Relaxed crystal structures

LiCaCu2Sb2 (P-3m1), relaxed in r2SCAN:
{"group": "P-3m1", "cell": {"a": 4.357, "c": 7.371}, "sites": [["Li", "1a", 0, 0, 0], ["Ca", "1b", 0, 0, 0.5], ["Cu", "2d", "1/3", "2/3", 0.1397], ["Sb", "2d", "1/3", "2/3", 0.7685]]}

LiCaCu2N2 (P-4m2), relaxed in r2SCAN:
{"group": "P-4m2", "cell": {"a": 3.574, "c": 6.215}, "sites": [["Li", "1a", 0, 0, 0], ["Ca", "1d", 0, 0, 0.5], ["Cu", "2f", 0.5, 0.5, 0.2154], ["N", "2g", 0, 0.5, 0.2313]]}

CaYH3F (R3m), relaxed in r2SCAN:
{"group": "R3m", "cell": {"a": 3.721, "c": 18.983}, "sites": [["Y", "3a", 0, 0, 0], ["Ca", "3a", 0, 0, 0.5065], ["F", "3a", 0, 0, 0.1256], ["H", "3a", 0, 0, 0.884], ["H", "3a", 0, 0, 0.3755], ["H", "3a", 0, 0, 0.633]]}

CaYNiH5 (I4mm), relaxed in r2SCAN:
{"group": "I4mm", "cell": {"a": 3.506, "c": 12.877}, "sites": [["Ni", "2a", 0, 0, 0.005], ["Y", "2a", 0, 0, 0.634], ["Ca", "2a", 0, 0, 0.351], ["H", "2a", 0, 0, 0.1262], ["H", "4b", 0, 0.5, -0.0107], ["H", "4b", 0, 0.5, 0.2397]]}

CaLuNiH5 (I4mm), relaxed in r2SCAN:
{"group": "I4mm", "cell": {"a": 3.442, "c": 12.789}, "sites": [["Ni", "2a", 0, 0, 0.005], ["Lu", "2a", 0, 0, 0.6324], ["Ca", "2a", 0, 0, 0.3483], ["H", "2a", 0, 0, 0.126], ["H", "4b", 0, 0.5, -0.0118], ["H", "4b", 0, 0.5, 0.2344]]}

CaLaNiH5 (I4mm), relaxed in r2SCAN:
{"group": "I4mm", "cell": {"a": 3.662, "c": 13.155}, "sites": [["Ni", "2a", 0, 0, 0.005], ["La", "2a", 0, 0, 0.6361], ["Ca", "2a", 0, 0, 0.3573], ["H", "2a", 0, 0, 0.1263], ["H", "4b", 0, 0.5, -0.0102], ["H", "4b", 0, 0.5, 0.2527]]}

CaLaPdH5 (I4mm), relaxed in r2SCAN:
{"group": "I4mm", "cell": {"a": 3.798, "c": 13.08}, "sites": [["Pd", "2a", 0, 0, 0.005], ["La", "2a", 0, 0, 0.6467], ["Ca", "2a", 0, 0, 0.3582], ["H", "2a", 0, 0, 0.1417], ["H", "4b", 0, 0.5, -0.0075], ["H", "4b", 0, 0.5, 0.2582]]}

CaYPdH5 (I4mm), relaxed in r2SCAN:
{"group": "I4mm", "cell": {"a": 3.654, "c": 12.883}, "sites": [["Pd", "2a", 0, 0, 0.005], ["Y", "2a", 0, 0, 0.6435], ["Ca", "2a", 0, 0, 0.349], ["H", "2a", 0, 0, 0.1387], ["H", "4b", 0, 0.5, -0.0117], ["H", "4b", 0, 0.5, 0.2436]]}

CaThCoH5 (I4mm), relaxed in r2SCAN:
{"group": "I4mm", "cell": {"a": 3.663, "c": 12.943}, "sites": [["Co", "2a", 0, 0, 0.005], ["Th", "2a", 0, 0, 0.6213], ["Ca", "2a", 0, 0, 0.3455], ["H", "2a", 0, 0, 0.1263], ["H", "4b", 0, 0.5, -0.0113], ["H", "4b", 0, 0.5, 0.2351]]}

CaGaSiH (P3m1), relaxed in r2SCAN:
{"group": "P3m1", "cell": {"a": 4.066, "c": 4.759}, "sites": [["Ca", "1a", 0, 0, 0], ["Si", "1b", "1/3", "2/3", 0.4375], ["Ga", "1c", "2/3", "1/3", 0.5573], ["H", "1c", "2/3", "1/3", 0.9213]]}

CaYNiH5 (Ama2), relaxed in r2SCAN:
{"group": "Ama2", "cell": {"a": 4.964, "b": 5.109, "c": 12.81}, "sites": [["Ca", "4b", 0.25, 0.2448, 0], ["Y", "4b", 0.25, 0.2455, 0.2798], ["Ni", "4b", 0.25, 0.2135, 0.6468], ["H", "4a", 0, 0, 0.3847], ["H", "4a", 0, 0, 0.6471], ["H", "4a", 0, 0, 0.8809], ["H", "4b", 0.25, 0.2802, 0.5275], ["H", "4b", 0.25, 0.2845, 0.7626]]}

CaYNiH5 (Imm2), relaxed in r2SCAN:
{"group": "Imm2", "cell": {"a": 3.508, "b": 3.525, "c": 12.879}, "sites": [["Ni", "2a", 0, 0, 0], ["Y", "2a", 0, 0, 0.6335], ["Ca", "2a", 0, 0, 0.3543], ["H", "2a", 0, 0, 0.1186], ["H", "2a", 0, 0, 0.8786], ["H", "2b", 0, 0.5, -0.0003], ["H", "2b", 0, 0.5, 0.2357], ["H", "2b", 0, 0.5, 0.7375]]}

CaYNiH5 (P21/m), relaxed in r2SCAN:
{"group": "P2_1/m", "cell": {"a": 5.138, "b": 4.948, "c": 6.872, "beta": 112.68}, "sites": [["Ni", "2e", 0.2148, 0.25, 0.0057], ["Y", "2e", 0.8788, 0.25, 0.2749], ["Ca", "2e", 0.6038, 0.25, 0.7115], ["H", "2e", 0.4067, 0.25, 0.2433], ["H", "2e", 0.1708, 0.25, 0.7707], ["H", "2a", 0, 0, 0], ["H", "4f", 0.2284, 0.0003, 0.4956]]}
